Relaxed structures: Fm-3m BaF2(110) on Pnma YAlO3(100)

3 cells of BaF2(110) on 2 of YAlO3(100), with [1-1-2] along [010]; the film is strained by −2.4% and −3.0% in the plane and +2.6% along its normal. The learned potential PET-MAD placed the film on the substrate, for up to three pairs of terminations. DFT then relaxed up to 6 Å on each side of the interface, with the rest of the substrate held and the rest of the film rigid, and the same atoms of each slab alone.

The interface (28 Al, 27 Ba, 54 F, 84 O and 28 Y atoms), relaxed in r2SCAN+rVV10:
221
Lattice="0 7.3587 0 -10.336 0 0 0 0 51.2" pbc="T T F"
O -6.817 0.122 6.636
O -1.649 0.122 6.636
O -6.818 3.56 6.635
O -1.65 3.56 6.635
Y -7.61 5.521 7.289
Y -2.442 5.521 7.289
O -9.906 1.84 7.357
O -4.738 1.84 7.357
Al -5.29 0.093 7.638
Al -0.122 0.093 7.638
Al -5.291 3.587 7.637
Al -0.123 3.587 7.637
O -5.383 5.519 7.561
O -0.215 5.519 7.561
Y -7.716 1.843 7.716
Y -2.548 1.843 7.716
O -8.835 3.975 8.594
O -3.667 3.975 8.594
O -8.834 7.061 8.595
O -3.666 7.061 8.595
O -6.205 0.306 9.194
O -1.037 0.306 9.194
O -6.207 3.371 9.192
O -1.039 3.371 9.192
Y -10.219 5.519 9.904
Y -5.051 5.519 9.904
O -8.184 1.84 10.083
O -3.016 1.84 10.083
Al -7.756 0.017 10.193
Al -2.588 0.017 10.193
Al -7.756 3.662 10.194
Al -2.588 3.662 10.194
O -7.33 5.519 10.277
O -2.162 5.519 10.277
Y -5.219 1.84 10.521
Y -0.051 1.84 10.521
O -9.259 4.005 11.317
O -4.091 4.005 11.317
O -9.258 7.032 11.317
O -4.09 7.032 11.317
O -6.686 0.322 11.776
O -1.518 0.322 11.776
O -6.686 3.357 11.776
O -1.518 3.357 11.776
Y -7.813 5.519 12.598
Y -2.645 5.519 12.598
O -9.907 1.84 12.763
O -4.739 1.84 12.763
Al -5.168 0 12.874
Al 0 0 12.874
Al -5.168 3.679 12.874
Al 0 3.679 12.874
O -5.597 5.519 12.985
O -0.429 5.519 12.985
Y -7.691 1.84 13.15
Y -2.523 1.84 13.15
O -8.818 4.001 13.972
O -3.65 4.001 13.972
O -8.818 7.037 13.972
O -3.65 7.037 13.972
O -6.234 0.322 14.43
O -1.066 0.322 14.43
O -6.234 3.357 14.43
O -1.066 3.357 14.43
Y -10.275 5.519 15.252
Y -5.107 5.519 15.252
O -8.181 1.84 15.417
O -3.013 1.84 15.417
Al -7.752 0 15.528
Al -2.584 0 15.528
Al -7.752 3.679 15.528
Al -2.584 3.679 15.528
O -7.323 5.519 15.639
O -2.155 5.519 15.639
Y -5.229 1.84 15.805
Y -0.061 1.84 15.805
O -9.27 4.001 16.626
O -4.102 4.001 16.626
O -9.27 7.037 16.626
O -4.102 7.037 16.626
O -6.686 0.322 17.084
O -1.518 0.322 17.084
O -6.686 3.357 17.084
O -1.518 3.357 17.084
Y -7.813 5.519 17.906
Y -2.645 5.519 17.906
O -9.907 1.84 18.071
O -4.739 1.84 18.071
Al -5.168 0 18.182
Al 0 0 18.182
Al -5.168 3.679 18.182
Al 0 3.679 18.182
O -5.597 5.519 18.293
O -0.429 5.519 18.293
Y -7.691 1.84 18.459
Y -2.523 1.84 18.459
O -8.823 4.002 19.278
O -3.645 4.002 19.279
O -8.802 7.036 19.257
O -3.63 7.038 19.261
O -6.224 0.331 19.759
O -1.057 0.333 19.774
O -6.24 3.352 19.758
O -1.073 3.36 19.765
Y -10.292 5.498 20.524
Y -5.101 5.507 20.512
O -8.191 1.842 20.726
Al -7.741 0.02 20.832
Al -2.579 0.006 20.846
O -3.025 1.839 20.763
Al -7.769 3.659 20.846
Al -2.599 3.672 20.882
O -7.313 5.512 20.922
O -2.154 5.521 20.974
Y -5.275 1.857 21.188
Y -0.097 1.887 21.205
O -9.264 7.019 21.846
O -9.309 3.985 21.925
O -4.178 3.993 21.903
O -4.122 7.024 21.859
O -6.701 0.329 22.486
O -1.484 0.35 22.501
O -1.517 3.346 22.482
O -6.725 3.379 22.495
Y -7.837 5.5 23.115
Y -2.587 5.532 23.253
Al -10.157 7.273 23.369
Al -5.04 7.254 23.401
O -9.942 1.788 23.546
O -4.88 1.796 23.478
Al -5.162 3.775 23.528
Al -10.289 3.75 23.617
O -0.419 5.574 23.671
O -5.71 5.578 23.761
Y -2.685 1.839 23.91
Y -7.711 1.94 24.074
O -3.566 3.881 24.396
O -3.533 7.137 24.434
O -8.7 3.929 24.548
O -8.688 7.152 24.509
F -1.018 3.28 25.106
F -6.079 3.367 25.193
F -2.66 1.61 26.388
Ba -7.638 5.682 26.383
F -7.834 1.611 26.457
Ba -0.104 1.227 26.572
Ba -3.853 3.897 26.765
F -10.051 6.162 27.002
F -5.277 5.838 27.3
Ba -3.951 0.097 28.741
F -10.001 2.529 28.799
F -4.79 2.576 28.85
F -1.321 0.166 28.9
F -8.156 4.918 28.907
F -6.57 0.111 29.042
Ba -7.372 2.451 28.952
F -2.961 4.994 28.976
Ba -0.422 5.042 29.072
F -8.256 1.342 31.146
F -3.137 1.278 31.107
Ba -0.529 1.304 31.14
Ba -3.94 3.761 31.147
Ba -7.324 6.204 31.136
F -4.72 6.247 31.111
F -6.54 3.696 31.15
F -1.321 3.77 31.202
F -9.956 6.203 31.197
F -6.549 0.045 33.392
Ba -3.937 0.074 33.391
F -1.326 0.105 33.392
F -9.995 2.498 33.392
Ba -7.383 2.527 33.391
F -4.771 2.558 33.392
F -8.216 5.011 33.392
F -3.104 4.951 33.392
Ba -0.492 4.98 33.391
F -8.216 1.332 35.624
F -3.104 1.272 35.624
Ba -0.492 1.301 35.623
F -6.549 3.725 35.624
Ba -3.937 3.754 35.623
F -1.326 3.784 35.624
F -9.995 6.178 35.624
Ba -7.383 6.207 35.623
F -4.771 6.237 35.624
F -6.549 0.045 37.856
Ba -3.937 0.074 37.856
F -1.326 0.105 37.856
F -9.995 2.498 37.856
Ba -7.383 2.527 37.856
F -4.771 2.558 37.856
F -8.216 5.011 37.856
F -3.104 4.951 37.856
Ba -0.492 4.98 37.856
F -8.212 1.337 40.107
F -3.107 1.27 40.107
Ba -0.492 1.301 40.081
F -6.552 3.723 40.107
Ba -3.938 3.754 40.081
F -1.321 3.79 40.107
F -9.997 6.176 40.107
Ba -7.383 6.207 40.081
F -4.766 6.243 40.107
F -6.555 0.038 42.323
F -1.319 0.116 42.326
F -10 2.491 42.323
F -4.764 2.568 42.326
F -3.11 4.944 42.323
F -8.209 5.021 42.326
Ba -3.938 0.075 42.389
Ba -7.383 2.528 42.389
Ba -0.492 4.981 42.389
F -8.267 1.253 44.526
F -3.053 1.348 44.536
Ba -0.491 1.3 44.451
F -1.376 3.706 44.526
F -6.498 3.801 44.536
Ba -3.937 3.753 44.451
Ba -7.382 6.206 44.451
F -4.822 6.159 44.526
F -9.943 6.254 44.536

The strained slab of Fm-3m BaF2(110) alone (27 Ba and 54 F atoms), relaxed in r2SCAN+rVV10:
81
Lattice="0 7.3587 0 -10.336 0 0 0 0 32" pbc="T T F"
F -8.295 1.24 7.097
F -3.081 1.336 7.089
F -1.404 3.693 7.097
F -6.526 3.789 7.089
F -4.85 6.146 7.097
F -9.972 6.242 7.089
Ba -0.52 1.289 7.172
Ba -3.965 3.741 7.172
Ba -7.41 6.194 7.172
Ba -3.966 0.063 9.233
Ba -7.411 2.516 9.233
Ba -0.521 4.969 9.233
F -6.583 0.026 9.299
F -1.347 0.104 9.297
F -10.028 2.479 9.299
F -4.792 2.557 9.297
F -3.138 4.932 9.299
F -8.238 5.01 9.297
F -8.24 1.324 11.517
F -3.135 1.257 11.517
Ba -0.52 1.288 11.541
F -6.58 3.71 11.517
Ba -3.966 3.741 11.541
F -1.349 3.777 11.517
F -10.026 6.163 11.517
Ba -7.411 6.194 11.541
F -4.795 6.23 11.517
F -6.577 0.033 13.767
Ba -3.966 0.062 13.767
F -1.354 0.093 13.768
F -10.023 2.486 13.767
Ba -7.411 2.515 13.767
F -4.799 2.546 13.768
F -3.132 4.939 13.767
F -8.245 4.999 13.768
Ba -0.52 4.968 13.767
F -8.245 1.319 16
F -3.132 1.26 16
Ba -0.52 1.288 15.999
F -6.577 3.713 16
Ba -3.966 3.741 15.999
F -1.354 3.772 16
F -10.023 6.165 16
Ba -7.411 6.194 15.999
F -4.799 6.225 16
F -6.577 0.033 18.232
Ba -3.966 0.062 18.232
F -1.354 0.093 18.232
F -10.023 2.486 18.232
Ba -7.411 2.515 18.232
F -4.799 2.546 18.232
F -3.132 4.939 18.232
F -8.245 4.999 18.232
Ba -0.52 4.968 18.232
F -8.24 1.325 20.483
F -3.135 1.258 20.483
Ba -0.52 1.288 20.457
F -6.58 3.711 20.483
Ba -3.966 3.741 20.457
F -1.349 3.778 20.483
F -10.025 6.163 20.483
Ba -7.411 6.194 20.457
F -4.795 6.23 20.483
F -6.583 0.026 22.699
F -1.347 0.103 22.702
F -10.028 2.479 22.699
F -4.792 2.556 22.702
F -3.138 4.932 22.699
F -8.238 5.009 22.702
Ba -3.966 0.062 22.765
Ba -7.411 2.515 22.765
Ba -0.52 4.968 22.765
Ba -0.52 1.288 24.827
Ba -3.965 3.741 24.827
Ba -7.41 6.194 24.827
F -8.295 1.24 24.901
F -3.081 1.336 24.911
F -1.404 3.693 24.901
F -6.526 3.789 24.911
F -4.85 6.146 24.901
F -9.972 6.242 24.911
